Relaxed surfaces of ZnBe3Se4 (P-4m2)

Miller indices refer to the conventional cell with roughly a = 3.7 Å, c = 10.6 Å. A slab's termination, or an adsorbate's site, needn't be the most stable one. Unless it was free, the lattice is the bulk crystal's, which may come from another functional.

A (100) slab (9 Be, 12 Se and 3 Zn atoms), relaxed in r2SCAN+rVV10 with the first 8 atoms held:
24
Lattice="3.7163 0 0 0 10.6215 0 0 0 23.2308" pbc="T T F"
Zn 0 0 10.686
Se 1.858 1.53 10.686
Be 0 5.311 10.686
Se 1.858 6.576 10.686
Be 1.858 2.777 12.545
Se 0 4.045 12.545
Be 1.858 7.844 12.545
Se 0 9.091 12.545
Se 1.858 1.686 6.835
Se 1.858 6.602 6.9
Zn 0 0.378 7.367
Be 0 5.627 7.441
Be 1.858 2.751 8.778
Be 1.858 7.823 8.766
Se 0 9.093 8.767
Se 0 4.016 8.876
Se 1.858 1.458 14.376
Be 0 5.301 14.436
Se 1.858 6.579 14.389
Zn 0 10.528 14.543
Be 1.858 3.098 15.782
Be 1.858 8.172 15.877
Se 0 4.089 16.306
Se 0 9.108 16.515

A (114) slab (18 Be, 24 Se and 6 Zn atoms), relaxed in r2SCAN+rVV10:
48
Lattice="5.2557 0 0 0 14.9434 0 0 0 23.5637" pbc="T T F"
Se 4.077 5.529 6.73
Se 3.972 1.865 7.022
Se 3.786 9.65 7.037
Se 3.929 13.194 7.127
Zn 4.945 7.624 7.416
Be 5.008 3.714 7.468
Be 4.979 0.059 7.63
Be 4.932 11.369 7.656
Se 1.435 3.706 8.825
Zn 2.765 5.728 8.763
Be 2.718 1.865 8.868
Se 1.392 0.05 9.019
Be 2.681 9.541 8.969
Be 2.684 13.162 8.976
Se 1.393 7.714 9.066
Se 1.347 11.347 9.059
Se 4.02 1.847 10.722
Zn 0.088 3.867 10.841
Se 3.993 9.499 10.842
Se 3.987 13.148 10.848
Be 0.066 0.027 10.86
Se 3.995 5.867 10.884
Be 0.068 7.67 10.893
Be 0.049 11.326 10.906
Zn 2.715 1.989 12.723
Be 2.693 5.83 12.704
Se 1.359 7.652 12.716
Be 2.677 9.474 12.657
Se 1.365 11.301 12.722
Be 2.696 13.13 12.67
Se 1.367 14.933 12.68
Se 1.392 4.01 12.842
Se 4.02 5.807 14.545
Se 3.975 9.454 14.505
Se 4.021 13.086 14.497
Be 0.056 7.638 14.588
Be 0.053 11.259 14.595
Se 4.063 2.151 14.738
Be 0.09 3.992 14.696
Zn 0.137 0.129 14.801
Be 2.351 5.798 15.933
Be 2.304 9.431 15.908
Be 2.38 2.143 16.095
Zn 2.317 13.176 16.148
Se 1.301 7.606 16.437
Se 1.345 3.991 16.541
Se 1.159 11.151 16.527
Se 1.449 0.328 16.834

A (112) slab (15 Be, 20 Se and 5 Zn atoms), relaxed in r2SCAN+rVV10 with the first 16 atoms held:
40
Lattice="5.2557 0 0 0 11.8506 0 0 0 26.9481" pbc="T T F"
Se 3.942 11.474 11.181
Be 2.628 3.594 11.681
Zn 0 9.52 11.681
Se 3.942 7.566 12.18
Se 1.314 1.878 12.297
Be 0 5.865 12.804
Be 2.628 0.158 12.912
Se 3.942 4.146 13.419
Se 1.314 10.308 13.537
Be 0 2.429 14.036
Zn 2.628 8.354 14.036
Se 1.314 6.4 14.535
Se 3.942 0.712 14.652
Be 2.628 4.7 15.159
Be 0 10.844 15.268
Se 1.314 2.98 15.775
Se 3.793 9.709 7.313
Zn 5.175 11.402 7.815
Be 4.85 8.267 8.565
Se 1.35 1.013 8.706
Se 3.861 6.386 8.663
Zn 2.572 10.822 9.269
Be 4.911 4.872 9.78
Se 1.318 8.77 9.789
Se 3.892 3.023 9.932
Be 2.63 7.018 10.415
Be 0.003 1.406 10.548
Se 1.328 5.328 11.076
Se 4.007 9.097 15.965
Be 2.645 1.312 16.425
Zn 0.091 6.912 16.531
Se 3.739 5.227 17.036
Se 1.3 11.428 16.979
Be 4.877 3.435 17.084
Be 2.533 9.651 17.649
Se 3.845 1.918 18.193
Be 5.05 9.074 18.21
Be 4.839 0.052 18.257
Se 1.439 7.838 18.343
Se 3.849 10.335 19.344

A (201) slab (18 Be, 24 Se and 6 Zn atoms), relaxed in r2SCAN+rVV10 with the first 18 atoms held:
48
Lattice="3.7163 0 0 0 21.5655 0 0 0 24.7037" pbc="T T F"
Se 1.858 16.3 10.412
Be 1.858 6.766 10.631
Se 0 7.995 10.846
Zn 0 20.285 11.109
Se 1.858 0.226 11.373
Be 1.858 12.238 11.588
Se 0 13.487 11.806
Be 0 3.95 12.025
Se 1.858 5.197 12.243
Be 1.858 17.229 12.461
Se 0 18.457 12.676
Zn 0 9.182 12.94
Se 1.858 10.689 13.203
Be 1.858 1.135 13.418
Se 0 2.384 13.637
Be 0 14.413 13.855
Se 1.858 15.659 14.073
Be 1.858 6.126 14.291
Se 0 8.721 6.922
Be 1.858 7.736 7.375
Se 1.858 1.048 7.592
Zn 0 21.269 7.943
Se 0 14.182 8.083
Be 1.858 13.116 8.431
Se 1.858 5.812 8.452
Se 0 19.034 8.738
Be 0 4.763 8.838
Zn 0 9.773 9.168
Be 1.858 18.045 9.242
Se 1.858 11.259 9.525
Be 1.858 1.732 9.722
Se 0 2.993 9.978
Be 0 15.013 10.167
Se 0 7.368 14.506
Zn 0 19.554 15.002
Se 1.858 21.114 14.954
Be 1.858 11.581 15.331
Se 0 12.824 15.405
Be 0 3.485 15.772
Se 1.858 4.679 15.89
Zn 0 8.963 16.264
Be 1.858 16.689 16.287
Be 1.858 0.986 16.614
Se 0 17.852 16.596
Se 1.858 10.155 17.015
Be 0 14.207 17.103
Se 0 1.839 17.296
Se 1.858 15.016 17.803
